Relaxed surfaces of PtN2 (Pa-3)

Miller indices refer to the conventional cell with roughly a = 4.8 Å. A slab's termination, or an adsorbate's site, needn't be the most stable one. Unless it was free, the lattice is the bulk crystal's, which may come from another functional.

A (310) slab (56 N and 28 Pt atoms), relaxed in r2SCAN with the first 40 atoms held:
84
Lattice="4.8205 0 0 0 15.2436 0 0 0 27.1913" pbc="T T F"
Pt 2.41 5.335 11.18
Pt 2.41 12.957 11.18
N 2.001 10.929 11.424
N 0.409 13.475 11.439
N 2.819 2.531 11.683
N 4.411 5.076 11.697
Pt 0 3.049 11.942
Pt 0 10.671 11.942
N 0.409 1.021 12.186
N 2.001 3.566 12.201
N 4.411 7.866 12.445
N 2.819 10.412 12.46
Pt 2.41 0.762 12.704
Pt 2.41 8.384 12.704
N 2.001 6.356 12.949
N 0.409 8.902 12.963
N 4.411 0.503 13.222
N 2.819 13.202 13.207
Pt 0 6.097 13.466
Pt 0 13.719 13.466
N 0.409 11.692 13.711
N 2.001 14.237 13.725
N 4.411 3.293 13.97
N 2.819 5.839 13.984
Pt 2.41 3.811 14.228
Pt 2.41 11.433 14.228
N 2.001 1.783 14.473
N 0.409 4.329 14.487
N 2.819 8.629 14.732
N 4.411 11.174 14.746
Pt 0 1.524 14.991
Pt 0 9.146 14.991
N 0.409 7.118 15.235
N 2.001 9.664 15.249
N 2.819 1.266 15.508
N 4.411 13.964 15.494
Pt 2.41 6.86 15.753
Pt 2.41 14.481 15.753
N 2.001 12.454 15.997
N 0.409 14.999 16.012
N 0.465 14.344 7.146
N 4.399 13.461 7.161
Pt 2.439 13.904 7.196
N 2.001 11.96 7.439
N 2.864 0.633 7.478
Pt 0.029 11.544 7.594
N 2.886 11.12 7.714
Pt 0.016 0.968 7.782
N 2.006 1.435 7.902
N 0.47 9.716 8.301
Pt 2.436 9.33 8.517
N 4.405 8.93 8.714
N 4.393 2.414 9.149
N 1.977 7.614 9.464
Pt 2.441 2.516 9.591
Pt 0.014 7.253 9.736
N 2.044 14.944 9.943
N 0.467 2.738 9.958
N 2.867 6.892 9.966
Pt 0.077 15.119 10.347
N 0.431 5.564 10.755
N 2.852 15.024 10.905
N 4.437 12.503 10.96
N 4.425 6.636 16.187
N 2.789 4.192 16.26
Pt 0.033 4.602 16.502
Pt 4.818 12.298 16.594
N 2 5.11 16.71
N 0.348 2.477 16.789
N 2.841 12.092 16.981
Pt 2.387 2.262 17.291
N 4.352 2.246 17.812
N 0.493 10.864 17.911
Pt 2.464 10.525 18.169
N 4.435 10.166 18.46
N 1.832 3.417 18.903
Pt 4.66 3.808 19.091
N 2.083 8.856 19.184
Pt 0.129 8.44 19.339
N 2.691 4.133 19.423
N 2.98 8.053 19.532
Pt 2.631 6.127 19.819
N 0.663 6.556 19.828
N 4.599 5.687 19.878

A (301) slab (56 N and 28 Pt atoms), relaxed in r2SCAN with the first 40 atoms held:
84
Lattice="4.8205 0 0 0 15.2436 0 0 0 27.1913" pbc="T T F"
Pt 2.41 2.287 11.18
Pt 2.41 9.908 11.18
N 2.001 4.314 11.424
N 4.411 9.391 11.439
N 4.411 2.545 11.697
N 2.001 12.713 11.683
Pt 0 4.573 11.942
Pt 0 12.195 11.942
N 0.409 6.601 12.186
N 2.819 11.677 12.201
N 0.409 14.999 12.445
N 2.819 4.832 12.46
Pt 2.41 6.86 12.704
Pt 2.41 14.481 12.704
N 2.001 8.887 12.949
N 4.411 13.964 12.963
N 2.001 2.042 13.207
N 4.411 7.118 13.222
Pt 0 1.524 13.466
Pt 0 9.146 13.466
N 2.819 1.007 13.725
N 0.409 11.174 13.711
N 0.409 4.329 13.97
N 2.819 9.405 13.984
Pt 2.41 3.811 14.228
Pt 2.41 11.433 14.228
N 4.411 3.293 14.487
N 2.001 13.46 14.473
N 2.001 6.615 14.732
N 4.411 11.692 14.746
Pt 0 6.097 14.991
Pt 0 13.719 14.991
N 0.409 0.503 15.235
N 2.819 5.58 15.249
N 0.409 8.902 15.494
N 2.819 13.978 15.508
Pt 2.41 0.762 15.753
Pt 2.41 8.384 15.753
N 2.001 2.79 15.997
N 4.411 7.866 16.012
N 4.375 0.983 7.036
N 0.439 1.868 7.047
Pt 2.407 1.421 7.088
N 2.836 3.353 7.364
N 1.976 14.708 7.39
Pt 4.804 3.763 7.529
N 1.945 4.183 7.654
Pt 4.817 14.391 7.74
N 2.844 13.946 7.855
N 4.354 5.555 8.319
Pt 2.392 5.911 8.567
N 0.416 6.327 8.751
N 0.422 12.904 9.1
N 2.847 7.532 9.641
Pt 2.379 13.009 9.631
Pt 4.799 7.846 9.981
N 1.991 15.119 9.996
N 1.954 8.266 10.109
N 4.429 13.118 10.118
Pt 0.001 0.006 10.429
N 0.378 2.064 10.744
N 2.793 0.236 10.937
N 0.383 10.397 11.016
N 4.413 1.024 16.149
N 2.017 11.033 16.284
Pt 4.763 2.954 16.642
Pt 4.806 10.583 16.553
N 2.805 10.133 16.723
N 2.79 3.246 16.973
N 0.525 13.47 16.988
Pt 2.495 13.277 17.37
N 0.346 4.568 17.765
N 4.46 13.206 17.808
Pt 2.308 4.894 18.038
N 4.267 5.245 18.321
N 1.823 6.563 19.039
N 2.555 12.07 19.012
Pt 4.541 11.619 19.125
Pt 4.672 6.983 19.203
N 2.7 7.386 19.391
N 1.694 11.256 19.381
N 0.254 8.875 19.706
Pt 2.202 9.315 19.668
N 4.176 9.747 19.727

A (311) slab (64 N and 32 Pt atoms), relaxed in r2SCAN with the first 36 atoms held:
96
Lattice="6.8172 0 0 3.4086 11.305 0 0 0 25.6006" pbc="T T F"
N 7.396 3.258 10.757
N 4.534 8.91 10.757
N 3.409 2.734 11.004
Pt 1.704 1.542 11.114
Pt 5.113 1.542 11.114
Pt 3.409 7.194 11.114
Pt 6.817 7.194 11.114
N 6.817 0.349 11.224
N 2.283 5.478 11.47
N 6.238 11.13 11.47
N 5.113 4.955 11.717
N 5.113 6.35 11.964
N 3.987 0.174 12.211
N 7.943 5.827 12.211
N 3.409 10.956 12.457
Pt 3.409 4.111 12.567
Pt 6.817 4.111 12.567
Pt 5.113 9.763 12.567
Pt 8.521 9.763 12.567
N 6.817 8.571 12.677
N 5.692 2.395 12.924
N 2.83 8.047 12.924
N 1.704 1.871 13.17
N 1.704 3.267 13.417
N 4.534 2.744 13.664
N 3.987 8.396 13.664
N 6.817 7.873 13.911
Pt 3.409 1.028 14.021
Pt 6.817 1.028 14.021
Pt 5.113 6.68 14.021
Pt 8.521 6.68 14.021
N 3.409 5.488 14.13
N 6.238 4.964 14.377
N 5.692 10.617 14.377
N 8.521 10.093 14.624
N 5.113 0.184 14.871
N 6.386 8.894 7.125
N 1.904 3.024 7.188
N 4.808 3.148 7.163
N 5.217 4.174 7.55
N 7.275 9.415 7.712
N 1.194 3.763 7.818
N 3.431 8.835 8.124
Pt 6.864 1.954 8.189
Pt 3.413 2.06 8.15
Pt 8.638 7.696 8.199
Pt 5.09 7.777 8.19
N 6.844 6.607 8.341
N 5.743 0.359 8.572
N 2.874 6.014 8.552
N 5.113 11.11 8.803
N 1.731 1.08 9.057
N 4.62 0.675 9.23
N 3.956 6.331 9.261
N 6.83 5.852 9.398
Pt 5.126 4.627 9.596
Pt 1.718 4.652 9.611
Pt 3.419 10.256 9.599
Pt 6.841 10.267 9.596
N 3.413 3.441 9.811
N 6.252 2.925 10.045
N 5.68 8.577 10.059
N 8.515 8.046 10.275
N 8.516 9.41 10.457
N 7.386 5.294 15.085
N 4.551 10.954 15.093
N 3.408 4.818 15.377
Pt 1.716 3.618 15.473
Pt 5.116 3.631 15.485
Pt 3.403 9.29 15.486
Pt 6.823 9.264 15.465
N 6.829 2.427 15.578
N 2.848 1.891 15.899
N 9.087 7.551 15.874
N 5.117 7.058 16.144
N 5.117 8.439 16.296
N 4.003 2.267 16.57
N 7.932 7.896 16.575
N 6.84 1.708 16.765
Pt 3.399 6.218 17.007
Pt 6.794 6.265 17.061
Pt 1.733 0.665 17.172
Pt 5.135 0.69 17.165
N 5.613 4.527 17.41
N 9.744 10.28 17.446
N 1.689 4.086 17.566
N 6.838 11.016 17.731
N 1.675 5.357 17.849
N 4.53 4.779 18.097
N 3.988 10.513 18.168
Pt 6.864 2.992 18.259
Pt 3.38 3.081 18.281
Pt 5.082 8.765 18.305
Pt 8.577 8.754 18.325
N 6.837 9.884 18.261
N 3.419 7.684 18.435

A (320) slab (64 N and 32 Pt atoms), relaxed in r2SCAN with the first 44 atoms held:
96
Lattice="4.8205 0 0 0 17.3804 0 0 0 27.602" pbc="T T F"
N 2.819 8.577 11.587
N 2.819 11.465 11.575
Pt 2.41 3.342 11.688
Pt 0 12.033 11.688
N 2.001 12.6 11.802
N 2.001 15.488 11.789
N 4.411 6.117 12.243
N 4.411 3.229 12.256
Pt 2.41 6.685 12.357
Pt 0 15.375 12.357
N 0.409 7.252 12.47
N 0.409 10.141 12.458
N 2.819 0.769 12.912
N 2.819 15.261 12.924
Pt 0 1.337 13.025
Pt 2.41 10.027 13.025
N 2.001 1.904 13.139
N 2.001 4.793 13.126
N 4.411 9.914 13.593
N 4.411 12.802 13.58
Pt 0 4.679 13.694
Pt 2.41 13.37 13.694
N 0.409 13.937 13.807
N 0.409 16.825 13.795
N 2.819 7.454 14.249
N 2.819 4.566 14.261
Pt 0 8.022 14.362
Pt 2.41 16.712 14.362
N 2.001 8.589 14.476
N 2.001 11.478 14.463
N 4.411 2.106 14.917
N 4.411 16.598 14.93
Pt 2.41 2.674 15.031
Pt 0 11.364 15.031
N 0.409 3.241 15.144
N 0.409 6.13 15.132
N 2.819 11.251 15.598
N 2.819 14.139 15.586
Pt 2.41 6.016 15.699
Pt 0 14.706 15.699
N 2.001 0.782 15.8
N 2.001 15.274 15.813
N 4.411 5.903 16.267
N 4.411 8.791 16.254
N 0.256 17.239 7.963
N 2.161 15.599 8.065
Pt 2.228 0.255 8.234
N 4.216 0.682 8.313
Pt 0.182 15.273 8.401
N 3.031 14.928 8.641
N 0.371 7.005 8.701
N 1.944 2.037 9.133
Pt 2.313 7.332 9.124
N 4.361 7.516 9.476
Pt 4.786 2.107 9.652
N 0.513 13.899 9.776
N 2.749 1.967 10.207
N 2.866 4.753 10.198
Pt 0.026 5.233 10.283
Pt 2.473 13.856 10.257
N 2.071 5.755 10.462
N 2.026 8.821 10.502
N 4.476 13.849 10.785
N 4.405 16.851 10.94
Pt 2.433 0.026 10.996
Pt 0.026 8.749 11.021
N 0.369 0.486 11.135
N 0.413 3.442 11.121
Pt 4.786 0.753 16.408
Pt 2.417 9.361 16.369
N 0.403 9.903 16.477
N 0.407 12.825 16.524
N 2.791 0.565 16.871
N 2.852 3.385 16.926
Pt 0.014 3.813 17.065
N 2.063 4.407 17.115
Pt 2.415 12.719 17.064
N 2.006 7.505 17.228
N 4.439 12.61 17.596
N 4.453 15.621 17.624
Pt 2.399 16.144 17.68
Pt 4.788 7.473 17.773
N 0.429 16.658 17.8
N 2.806 7.308 18.279
N 2.863 10.088 18.263
Pt 0.017 10.489 18.409
N 2.071 11.107 18.461
N 2.018 14.222 18.555
N 4.424 4.919 18.837
Pt 2.441 5.407 18.889
N 0.434 5.848 18.957
Pt 4.783 14.146 19.082
N 2.805 14.056 19.592
N 4.423 11.593 20.153
Pt 2.43 12.084 20.244
N 0.43 12.513 20.332

A (211) slab (48 N and 24 Pt atoms), relaxed in r2SCAN with the first 27 atoms held:
72
Lattice="6.8172 0 0 0 8.3493 0 0 0 25.7119" pbc="T T F"
N 3.987 1.628 10.73
N 5.692 3.938 11.046
N 0 1.155 11.064
Pt 1.704 0 11.38
Pt 5.113 0 11.38
N 1.704 3.466 11.38
N 1.704 4.883 11.38
N 4.534 4.411 11.714
N 3.409 7.194 11.696
N 6.238 6.721 12.03
Pt 0 2.783 12.364
Pt 3.409 2.783 12.364
N 0.579 7.194 12.698
N 2.283 1.155 13.014
N 3.409 6.721 13.032
N 5.113 0.683 13.348
N 5.113 2.1 13.348
Pt 1.704 5.566 13.348
Pt 5.113 5.566 13.348
N 1.126 1.628 13.682
N 0 4.411 13.664
N 2.83 3.938 13.998
Pt 0 0 14.332
Pt 3.409 0 14.332
N 3.987 4.411 14.666
N 0 3.938 15
N 5.692 6.721 14.982
N 1.841 0.759 7.246
N 5.267 0.803 7.184
N 6.796 6.638 7.204
N 1.501 1.875 7.468
Pt 1.685 5.637 7.522
Pt 5.135 5.591 7.524
N 4.571 1.639 7.707
N 3.394 4.542 7.792
N 6.254 3.965 8.05
Pt 3.378 8.255 8.32
Pt 6.745 8.295 8.365
N 0.5 4.368 8.709
N 3.398 3.921 8.974
N 2.272 6.741 9.091
Pt 1.706 2.747 9.356
Pt 5.118 2.777 9.37
N 5.102 7.606 9.407
N 5.124 6.242 9.455
N 6.802 1.603 9.726
N 1.13 7.199 9.735
N 2.837 1.176 10.084
Pt 3.4 5.533 10.402
Pt 0.019 5.553 10.402
Pt 1.714 2.798 15.307
Pt 5.116 2.799 15.311
N 1.705 7.651 15.307
N 1.702 6.274 15.359
N 3.422 1.644 15.64
N 4.551 7.172 15.63
N 6.245 1.169 15.948
Pt 3.412 5.598 16.364
Pt 6.813 5.612 16.377
N 0.591 1.618 16.566
N 3.425 1.144 16.946
N 2.187 3.973 17.027
Pt 1.642 0.067 17.327
N 5.104 3.571 17.296
Pt 5.22 0.077 17.361
N 5.094 4.877 17.36
N 0.015 7.308 17.591
N 1.111 4.334 17.677
N 2.987 6.905 18.02
Pt 6.807 2.625 18.142
Pt 3.423 2.707 18.158
N 3.868 7.458 18.588

A (110) slab (32 N and 16 Pt atoms), relaxed in r2SCAN with the first 19 atoms held:
48
Lattice="4.8205 0 0 0 6.8172 0 0 0 28.433" pbc="T T F"
N 0.409 1.704 11.644
Pt 2.41 1.704 12.223
N 4.411 4.534 12.223
Pt 2.41 5.113 12.223
N 0.409 5.692 12.223
N 4.411 1.704 12.802
N 2.001 3.409 13.348
Pt 0 0 13.927
N 2.001 0.579 13.927
Pt 0 3.409 13.927
N 2.819 6.238 13.927
N 2.819 3.409 14.506
N 0.409 5.113 15.053
N 4.411 1.126 15.631
Pt 2.41 1.704 15.631
N 0.409 2.283 15.631
Pt 2.41 5.113 15.631
N 4.411 5.113 16.21
N 2.001 0 16.757
N 2.024 0.457 7.242
N 2.855 6.339 7.301
Pt 0.04 6.785 7.284
N 0.413 5.035 8.235
N 4.484 1.303 8.809
Pt 2.435 1.897 8.757
N 0.464 2.343 8.798
Pt 2.389 4.964 8.766
N 4.426 5.045 9.306
N 2.02 0.001 9.938
N 2.822 2.846 10.529
Pt 0.017 3.405 10.525
N 2.012 3.981 10.536
Pt 0.007 6.814 10.491
N 2.811 6.813 11.05
N 2.815 2.868 17.346
Pt 4.812 6.815 17.345
Pt 0.01 3.404 17.359
N 2.021 3.953 17.351
N 2.824 0.02 17.891
N 0.359 1.663 18.574
N 4.482 4.696 19.021
Pt 2.393 1.572 19.133
Pt 2.438 5.294 19.094
N 0.452 5.734 19.094
N 4.373 1.64 19.65
N 1.868 3.025 20.41
Pt 4.657 3.388 20.636
N 2.69 3.826 20.89
